Relaxed crystal structures

Tl2Ti2O7 (C2/m), relaxed in r2SCAN:
{"group": "C2/m", "cell": {"a": 6.656, "b": 9.317, "c": 5.272, "beta": 100.8}, "sites": [["Tl", "4g", 0, 0.309, 0], ["Ti", "4i", 0.2473, 0, 0.4038], ["O", "2c", 0, 0, 0.5], ["O", "4i", 0.4282, 0, 0.7189], ["O", "8j", 0.2345, 0.1658, 0.2134]]}

La3YTi4O14 (R-3m), relaxed in r2SCAN:
{"group": "R-3m", "cell": {"a": 7.314, "c": 17.926}, "sites": [["La", "9d", 0.5, 0, 0.5], ["Y", "3a", 0, 0, 0], ["Ti", "3b", 0, 0, 0.5], ["Ti", "9e", 0.5, 0, 0], ["O", "6c", 0, 0, 0.1188], ["O", "18h", 0.1321, 0.8679, 0.441], ["O", "18h", 0.134, 0.866, 0.6902]]}
